Relaxed surfaces of C5Ta9 (R-3m)

Miller indices refer to the conventional cell with roughly a = 9.3 Å, c = 14.8 Å. A slab's termination, or an adsorbate's site, needn't be the most stable one. Unless it was free, the lattice is the bulk crystal's, which may come from another functional.

A (01-11) slab (50 C and 90 Ta atoms), relaxed in PBEsol with the first 56 atoms held:
140
Lattice="9.3054 0 0 -4.6527 16.8813 0 0 0 25.7494" pbc="T T F"
C 0 6.517 11.218
Ta 0 4.568 12.171
Ta 3.1 4.598 12.213
Ta 6.205 4.598 12.213
Ta -1.563 10.219 12.203
Ta 1.563 10.219 12.203
Ta 4.653 10.224 12.215
Ta -3.122 15.805 12.201
Ta 0 15.837 12.221
Ta 3.122 15.805 12.201
C 4.653 14.216 12.344
C 1.569 3.062 12.398
C 4.653 3.062 12.398
C 7.736 3.062 12.398
C 3.111 8.697 12.384
C 6.194 8.697 12.384
C -1.542 14.309 12.412
C 1.542 14.309 12.412
C 0 8.79 12.453
Ta 3.1 1.527 12.584
Ta 6.205 1.527 12.584
Ta 0 1.557 12.626
Ta -1.531 7.201 12.595
Ta 1.531 7.201 12.595
Ta 4.653 7.17 12.576
Ta -3.09 12.787 12.594
Ta 0 12.782 12.582
Ta 3.09 12.787 12.594
C 4.653 16.489 13.579
Ta 4.653 14.54 14.531
Ta 1.563 3.31 14.563
Ta 4.653 3.314 14.575
Ta 7.742 3.31 14.563
Ta 0 8.927 14.581
Ta 3.122 8.896 14.562
Ta 6.183 8.896 14.562
Ta -1.552 14.57 14.573
Ta 1.552 14.57 14.573
C 3.111 1.788 14.745
C 6.194 1.788 14.745
C 4.653 7.307 14.704
C 0 1.88 14.813
C -1.542 7.4 14.773
C 1.542 7.4 14.773
C -3.083 13.034 14.759
C 0 13.034 14.759
C 3.083 13.034 14.759
Ta 4.653 0.26 14.936
Ta 0 5.873 14.942
Ta -1.552 11.499 14.945
Ta 1.552 11.499 14.945
Ta 1.531 0.291 14.956
Ta 7.775 0.291 14.956
Ta 3.09 5.877 14.955
Ta 6.216 5.877 14.955
Ta 4.653 11.529 14.986
C 0 11.184 7.414
C 0 0.029 7.602
C 3.091 0.048 7.589
C 6.214 0.048 7.589
Ta 1.547 1.525 7.644
Ta 4.653 1.522 7.648
Ta 7.759 1.525 7.644
C -1.554 5.66 7.551
C 1.554 5.66 7.551
C 4.653 5.656 7.563
Ta 0 7.148 7.637
Ta 3.106 7.143 7.632
Ta 6.2 7.143 7.632
C 3.134 11.242 7.571
C 6.172 11.242 7.571
Ta -1.57 12.723 7.628
Ta 1.57 12.723 7.628
Ta 4.653 12.765 7.623
Ta 0 4.183 7.88
Ta 3.104 4.191 7.911
Ta 6.201 4.191 7.911
Ta -1.56 9.794 7.901
Ta 1.56 9.794 7.901
Ta 4.653 9.792 7.914
Ta -3.106 15.43 7.902
Ta 3.106 15.43 7.902
Ta 0 15.456 7.959
C 0 13.444 8.819
Ta 0 11.478 9.83
Ta 0 0.259 9.892
Ta 3.087 0.251 9.876
Ta 6.219 0.251 9.876
Ta -1.522 5.84 9.863
Ta 1.522 5.84 9.863
Ta 4.653 5.857 9.863
Ta -3.094 11.509 9.862
Ta 3.094 11.509 9.862
C 0 4.241 9.981
C 3.111 4.337 10.043
C 6.195 4.337 10.043
C -1.567 9.969 10.041
C 1.567 9.969 10.041
C -3.113 15.597 10.029
C 3.113 15.597 10.029
C 4.653 9.969 10.055
C 0 15.689 10.103
Ta 1.562 2.807 10.232
Ta 4.653 2.813 10.225
Ta 7.744 2.807 10.232
Ta 3.103 8.433 10.224
Ta 6.202 8.433 10.224
Ta -1.531 14.101 10.239
Ta 1.531 14.101 10.239
Ta 4.653 14.063 10.209
Ta 0 8.463 10.251
C 4.653 9.561 15.974
Ta 0 1.941 16.924
Ta 3.141 1.9 16.946
Ta 6.165 1.9 16.946
Ta -1.535 7.604 16.908
Ta 1.535 7.604 16.908
Ta 4.653 7.566 16.853
Ta -3.096 13.206 16.897
Ta 0 13.208 16.892
Ta 3.096 13.206 16.897
C 4.653 0.288 17.119
Ta 1.529 4.63 17.148
Ta 7.776 4.63 17.148
Ta 4.653 4.666 17.227
C 0 6.111 17.217
C 3.066 6.125 17.245
C 6.239 6.125 17.245
Ta 0 10.236 17.182
Ta 3.083 10.279 17.173
Ta 6.222 10.279 17.173
C -1.52 11.757 17.23
C 1.52 11.757 17.23
Ta -1.573 15.808 17.171
Ta 1.573 15.808 17.171
Ta 4.653 15.842 17.175
C 1.546 0.436 17.257
C 7.759 0.436 17.257
C 4.653 11.817 17.388
C 4.653 2.873 18.053

A (01-12) slab (20 C and 36 Ta atoms), relaxed in PBEsol:
56
Lattice="7.3015 0 0 0 9.3054 0 0 0 24.64" pbc="T T F"
C 2.615 4.653 7.485
Ta 4.071 0 7.611
Ta 4.059 3.086 7.597
Ta 4.059 6.219 7.597
C 2.596 1.526 7.694
C 2.596 7.78 7.694
Ta 1.148 0 8.217
Ta 1.186 3.091 8.156
Ta 1.186 6.214 8.156
Ta 6.091 1.544 9.254
Ta 6.067 4.653 9.331
Ta 6.091 7.761 9.254
C 4.573 0 9.631
C 4.587 3.082 9.623
C 0.936 4.653 9.552
C 4.587 6.223 9.623
Ta 3.062 1.563 9.935
Ta 3.081 4.653 9.871
Ta 3.062 7.742 9.935
Ta 0.748 0 11.093
Ta 0.732 3.122 11.115
Ta 0.732 6.184 11.115
C 6.542 1.545 11.382
C 6.542 7.76 11.382
C 6.471 4.653 11.478
Ta 5.033 0 11.714
Ta 5.029 3.085 11.707
Ta 5.029 6.22 11.707
Ta 2.714 1.567 12.933
Ta 2.711 4.653 12.926
Ta 2.714 7.738 12.933
C 1.272 0 13.162
C 1.201 3.108 13.258
C 1.201 6.198 13.258
Ta 7.011 1.531 13.525
Ta 6.996 4.653 13.547
Ta 7.011 7.774 13.525
Ta 4.681 3.09 14.705
Ta 4.681 6.216 14.705
Ta 4.662 0 14.769
C 3.157 1.57 15.017
C 3.171 4.653 15.009
C 3.157 7.735 15.017
C 6.808 0 15.088
Ta 1.676 0 15.309
Ta 1.652 3.108 15.386
Ta 1.652 6.197 15.386
Ta 6.596 4.653 16.423
Ta 6.557 1.562 16.484
Ta 6.557 7.744 16.484
C 5.147 3.127 16.946
C 5.147 6.179 16.946
Ta 3.685 1.566 17.043
Ta 3.673 4.653 17.029
Ta 3.685 7.739 17.043
C 5.128 0 17.155

A (0001) slab (30 C and 54 Ta atoms), relaxed in PBEsol with the first 28 atoms held:
84
Lattice="9.3054 0 0 -4.6527 8.0587 0 0 0 28.5219" pbc="T T F"
Ta 0 1.805 12.404
Ta 3.122 1.802 12.441
Ta 6.183 1.802 12.441
Ta -1.552 4.476 12.395
Ta 1.552 4.476 12.395
Ta 4.653 4.454 12.441
Ta -3.09 7.156 12.404
Ta 0 7.165 12.395
Ta 3.09 7.156 12.404
C 0 0 13.541
C -1.542 2.702 13.655
C 1.542 2.702 13.655
C -3.083 5.372 13.655
C 0 5.372 13.655
C 3.083 5.372 13.655
C -1.542 8.043 13.655
C 1.542 8.043 13.655
C 4.653 2.686 13.769
Ta 1.531 0.884 14.869
Ta 4.653 0.882 14.906
Ta 7.775 0.884 14.869
Ta 0 3.58 14.916
Ta 3.09 3.589 14.906
Ta 6.216 3.589 14.906
Ta -1.552 6.269 14.916
Ta 1.552 6.269 14.916
Ta 4.653 6.291 14.869
C 0 0 16.127
Ta 0 1.782 7.505
Ta 3.054 1.763 7.499
Ta 6.251 1.763 7.499
Ta -1.558 4.473 7.504
Ta 1.558 4.473 7.504
Ta 4.653 4.532 7.499
Ta -3.11 7.168 7.505
Ta 0 7.171 7.504
Ta 3.11 7.168 7.505
C 4.653 2.686 8.507
C 0 0 8.733
C -1.538 2.682 8.708
C 1.538 2.682 8.708
C -3.099 5.386 8.708
C 0 5.372 8.693
C 3.099 5.386 8.708
C -1.561 8.05 8.708
C 1.561 8.05 8.708
Ta 4.653 0.909 9.915
Ta 0 3.582 9.933
Ta 3.113 3.575 9.915
Ta 6.192 3.575 9.915
Ta -1.551 6.268 9.933
Ta 1.551 6.268 9.933
Ta 1.548 0.894 9.968
Ta 7.757 0.894 9.968
Ta 4.653 6.271 9.968
C 4.653 2.686 11.144
Ta 3.106 1.793 17.32
Ta 6.199 1.793 17.32
Ta 4.653 4.472 17.32
Ta 0 1.779 17.404
Ta -1.557 4.473 17.368
Ta 1.557 4.473 17.368
Ta -3.112 7.169 17.404
Ta 0 7.171 17.368
Ta 3.112 7.169 17.404
C 0 5.372 18.506
C 3.119 0.015 18.588
C 6.187 0.015 18.588
C 1.572 2.693 18.588
C 4.653 2.686 18.573
C 7.733 2.693 18.588
C 3.106 5.35 18.588
C 6.199 5.35 18.588
C 0 0 18.778
Ta 1.596 0.921 19.787
Ta 4.653 0.9 19.775
Ta 7.71 0.921 19.787
Ta 3.106 3.579 19.775
Ta 6.199 3.579 19.775
Ta 4.653 6.216 19.787
Ta 0 3.62 19.867
Ta -1.518 6.249 19.867
Ta 1.518 6.249 19.867
C 0 5.372 20.991

A (02-21) slab (30 C and 54 Ta atoms), relaxed in PBEsol with the first 34 atoms held:
84
Lattice="9.3054 0 0 -4.6527 10.2474 0 0 0 26.3721" pbc="T T F"
Ta -3.1 8.796 11.111
Ta 0 8.835 11.145
Ta 3.1 8.796 11.111
Ta -1.531 6.175 11.338
Ta 1.531 6.175 11.338
Ta 4.653 6.21 11.35
C 0 4.661 11.843
C 3.111 4.767 11.888
C 6.194 4.767 11.888
Ta 1.563 3.328 12.416
Ta 4.653 3.321 12.405
Ta 7.742 3.328 12.416
C 0 7.157 12.521
Ta 0 0.747 12.637
Ta 3.09 0.74 12.626
Ta 6.216 0.74 12.626
C -3.111 9.547 13.154
C 3.111 9.547 13.154
C 0 9.654 13.199
Ta -1.531 8.14 13.704
Ta 1.531 8.14 13.704
Ta 4.653 8.105 13.692
Ta 0 5.48 13.897
Ta 3.1 5.519 13.931
Ta 6.205 5.519 13.931
C -1.569 4.067 14.465
C 1.569 4.067 14.465
C 4.653 4.067 14.465
Ta 3.1 2.616 15
Ta 6.205 2.616 15
Ta 0 2.655 15.034
Ta 4.653 0.03 15.239
Ta -3.122 10.242 15.227
Ta 3.122 10.242 15.227
Ta 3.143 2.034 7.677
Ta 6.163 2.034 7.677
Ta 0 2.055 7.686
C 4.653 0.546 7.791
C 1.524 0.634 7.904
C 7.781 0.634 7.904
C 4.653 3.226 8.505
Ta 4.653 9.546 8.574
Ta -1.562 9.554 8.571
Ta 1.562 9.554 8.571
Ta -3.088 6.979 8.869
Ta 0 6.968 8.886
Ta 3.088 6.979 8.869
C -1.549 5.53 9.164
C 1.549 5.53 9.164
C 4.653 5.644 9.221
Ta 0 4.094 9.742
Ta 3.134 4.14 9.767
Ta 6.171 4.14 9.767
Ta 4.653 1.433 10.047
Ta 1.554 1.454 10.063
Ta 7.752 1.454 10.063
C 3.092 0.002 10.593
C 6.214 0.002 10.593
C 4.653 10.238 10.608
C 4.653 8.74 15.708
C -1.542 8.848 15.757
C 1.542 8.848 15.757
Ta 0 7.382 16.248
Ta -3.086 7.378 16.256
Ta 3.086 7.378 16.256
C 0 0.97 16.443
Ta -1.567 4.732 16.561
Ta 1.567 4.732 16.561
Ta 4.653 4.732 16.566
C 3.136 3.335 17.144
C 6.169 3.335 17.144
C 0 3.459 17.321
Ta 1.556 1.937 17.469
Ta 4.653 1.877 17.465
Ta 7.75 1.937 17.469
Ta 4.653 9.466 17.741
Ta -1.55 9.512 17.784
Ta 1.55 9.512 17.784
C -3.096 8.146 18.446
C 3.096 8.146 18.446
C 0 8.159 18.413
Ta -1.547 6.747 18.618
Ta 1.547 6.747 18.618
Ta 4.653 6.74 18.631

A (0001) slab (60 C and 108 Ta atoms), relaxed in PBEsol:
168
Lattice="9.3054 0 0 0 16.1174 0 0 0 29.7336" pbc="T T F"
C 0 16.114 7.521
Ta 0 1.751 8.656
Ta 3.112 1.8 8.743
Ta 6.193 1.8 8.743
Ta 1.601 4.45 8.721
Ta 7.704 4.45 8.721
Ta 4.653 4.48 8.728
Ta 0 7.216 8.713
Ta 3.095 7.16 8.718
Ta 6.21 7.16 8.718
Ta 1.547 9.849 8.719
Ta 7.758 9.849 8.719
Ta 4.653 9.851 8.714
Ta 0 12.515 8.734
Ta 3.055 12.507 8.72
Ta 6.25 12.507 8.72
Ta 1.517 15.244 8.653
Ta 7.788 15.244 8.653
Ta 4.653 15.285 8.725
C 0 5.368 9.721
C 4.653 13.438 9.718
C 3.105 0.028 9.93
C 6.2 0.028 9.93
C 1.574 2.679 9.931
C 4.653 2.689 9.949
C 7.731 2.679 9.931
C 3.115 5.37 9.924
C 6.19 5.37 9.924
C 1.553 8.071 9.921
C 4.653 8.058 9.904
C 7.753 8.071 9.921
C 0 10.743 9.943
C 3.093 10.734 9.918
C 6.213 10.734 9.918
C 1.531 13.414 9.925
C 7.774 13.414 9.925
C 0 0.001 10.019
Ta 0 3.585 11.109
Ta 1.537 6.259 11.127
Ta 4.653 6.274 11.148
Ta 7.769 6.259 11.127
Ta 3.103 8.953 11.144
Ta 6.202 8.953 11.144
Ta 4.653 11.66 11.122
Ta 3.106 14.325 11.103
Ta 6.2 14.325 11.103
Ta 1.559 0.902 11.156
Ta 4.653 0.907 11.199
Ta 7.747 0.902 11.156
Ta 3.109 3.589 11.195
Ta 6.196 3.589 11.195
Ta 0 8.954 11.181
Ta 1.55 11.629 11.186
Ta 7.755 11.629 11.186
Ta 0 14.313 11.152
C 4.653 13.437 12.341
C 0 5.367 12.351
Ta 0 1.795 13.612
Ta 3.087 1.784 13.63
Ta 6.218 1.784 13.63
Ta 1.524 4.49 13.649
Ta 4.653 4.495 13.634
Ta 7.781 4.49 13.649
Ta 3.1 7.161 13.612
Ta 6.205 7.161 13.612
Ta 1.566 9.839 13.623
Ta 7.74 9.839 13.623
Ta 4.653 9.85 13.605
Ta 0 12.552 13.619
Ta 3.125 12.551 13.641
Ta 6.181 12.551 13.641
Ta 1.552 15.223 13.607
Ta 4.653 15.194 13.641
Ta 7.753 15.223 13.607
Ta 0 7.135 13.65
C 4.653 2.687 14.774
C 0 10.745 14.764
C 0 0 14.867
C 3.089 0 14.867
C 6.217 0 14.867
C 1.543 2.674 14.872
C 7.762 2.674 14.872
C 3.108 5.385 14.872
C 6.197 5.385 14.872
C 1.566 8.059 14.867
C 4.653 8.059 14.867
C 7.739 8.059 14.867
C 3.108 10.733 14.862
C 6.197 10.733 14.862
C 1.543 13.444 14.862
C 7.762 13.444 14.862
C 0 5.373 14.969
C 4.653 13.431 14.96
Ta 1.552 0.894 16.127
Ta 4.653 0.924 16.093
Ta 7.753 0.894 16.127
Ta 0 3.566 16.114
Ta 3.125 3.566 16.092
Ta 6.181 3.566 16.092
Ta 1.566 6.279 16.11
Ta 4.653 6.267 16.128
Ta 7.74 6.279 16.11
Ta 0 8.982 16.083
Ta 3.1 8.957 16.122
Ta 6.205 8.957 16.122
Ta 1.524 11.628 16.084
Ta 4.653 11.622 16.1
Ta 7.781 11.628 16.084
Ta 0 14.323 16.122
Ta 3.087 14.333 16.103
Ta 6.218 14.333 16.103
C 4.653 2.68 17.392
C 0 10.75 17.383
Ta 1.55 4.488 18.548
Ta 7.755 4.488 18.548
Ta 3.109 12.528 18.539
Ta 6.196 12.528 18.539
Ta 4.653 15.21 18.534
Ta 0 1.804 18.582
Ta 3.106 1.793 18.63
Ta 6.2 1.793 18.63
Ta 4.653 4.458 18.612
Ta 0 7.164 18.553
Ta 3.103 7.165 18.59
Ta 6.202 7.165 18.59
Ta 4.653 9.843 18.585
Ta 1.537 9.858 18.607
Ta 7.769 9.858 18.607
Ta 0 12.533 18.625
Ta 1.559 15.216 18.577
Ta 7.747 15.216 18.577
C 0 -0.001 19.715
C 1.531 2.703 19.809
C 7.774 2.703 19.809
C 0 5.374 19.79
C 3.093 5.383 19.815
C 6.213 5.383 19.815
C 1.553 8.046 19.813
C 7.753 8.046 19.813
C 4.653 8.059 19.829
C 3.115 10.748 19.809
C 6.19 10.748 19.809
C 1.574 13.438 19.803
C 4.653 13.429 19.784
C 7.731 13.438 19.803
C 3.105 16.09 19.803
C 6.2 16.09 19.803
C 4.653 2.679 20.016
C 0 10.749 20.013
Ta 4.653 0.832 21.008
Ta 0 3.602 21
Ta 3.055 3.61 21.014
Ta 6.25 3.61 21.014
Ta 1.547 6.268 21.014
Ta 4.653 6.267 21.02
Ta 7.758 6.268 21.014
Ta 0 8.902 21.02
Ta 3.095 8.957 21.015
Ta 6.21 8.957 21.015
Ta 4.653 11.637 21.006
Ta 1.601 11.668 21.013
Ta 7.704 11.668 21.013
Ta 3.112 14.317 20.991
Ta 6.193 14.317 20.991
Ta 1.517 0.873 21.081
Ta 7.788 0.873 21.081
Ta 0 14.367 21.078
C 0 0.003 22.212
